Relaxed structures: Co(0001) on Pb-ended PbTiO3(100) (tetragonal perovskite structure)

The metal film is strained to fit the substrate, and the learned potential PET-MAD placed it. DFT then relaxed the substrate's upper half and the film's two nearest planes, with the rest of the film rigid.

The substrate's slab alone (18 O, 6 Pb and 6 Ti atoms), relaxed in r2SCAN+rVV10:
30
Lattice="0 4.215 0 -7.7487 0 0 0 0 28.749" pbc="T T F"
O -3.875 1.622 5.5
O 0 1.622 5.5
O -5.812 3.693 5.649
O -1.938 3.693 5.649
Ti -5.812 1.942 5.698
Ti -1.937 1.942 5.698
Pb -3.874 4.158 7.38
Pb 0 4.158 7.38
O -5.812 1.634 7.504
O -1.938 1.634 7.504
O -3.874 1.606 9.474
O 0 1.606 9.474
Ti -5.812 1.966 9.474
Ti -1.937 1.966 9.474
O -5.812 3.73 9.474
O -1.937 3.73 9.474
Pb -3.875 0.032 11.336
Pb 0 0.032 11.336
O -5.812 1.607 11.375
O -1.937 1.607 11.375
O -3.874 1.58 13.326
O 0 1.58 13.326
Ti -5.811 1.978 13.375
Ti -1.937 1.978 13.375
O -5.811 3.755 13.375
O -1.937 3.755 13.375
Pb -3.875 0.194 15.19
Pb 0 0.194 15.19
O -5.811 1.59 15.208
O -1.937 1.59 15.208

The strained film alone (24 Co atoms), relaxed in r2SCAN+rVV10:
24
Lattice="0 4.215 0 -7.7487 0 0 0 0 28.749" pbc="T T F"
Co -6.307 0.707 17.576
Co -3.724 0.707 17.576
Co -1.141 0.707 17.576
Co -7.599 2.815 17.576
Co -5.016 2.815 17.576
Co -2.433 2.815 17.576
Co -7.599 1.333 19.482
Co -5.016 1.333 19.482
Co -2.433 1.333 19.482
Co -6.308 3.44 19.482
Co -3.725 3.44 19.482
Co -1.142 3.44 19.482
Co -6.309 0.691 21.496
Co -3.726 0.691 21.496
Co -1.143 0.691 21.496
Co -7.6 2.798 21.496
Co -5.017 2.798 21.496
Co -2.434 2.798 21.496
Co -7.6 1.393 23.499
Co -5.017 1.393 23.499
Co -2.434 1.393 23.499
Co -6.309 3.501 23.499
Co -3.726 3.501 23.499
Co -1.143 3.501 23.499
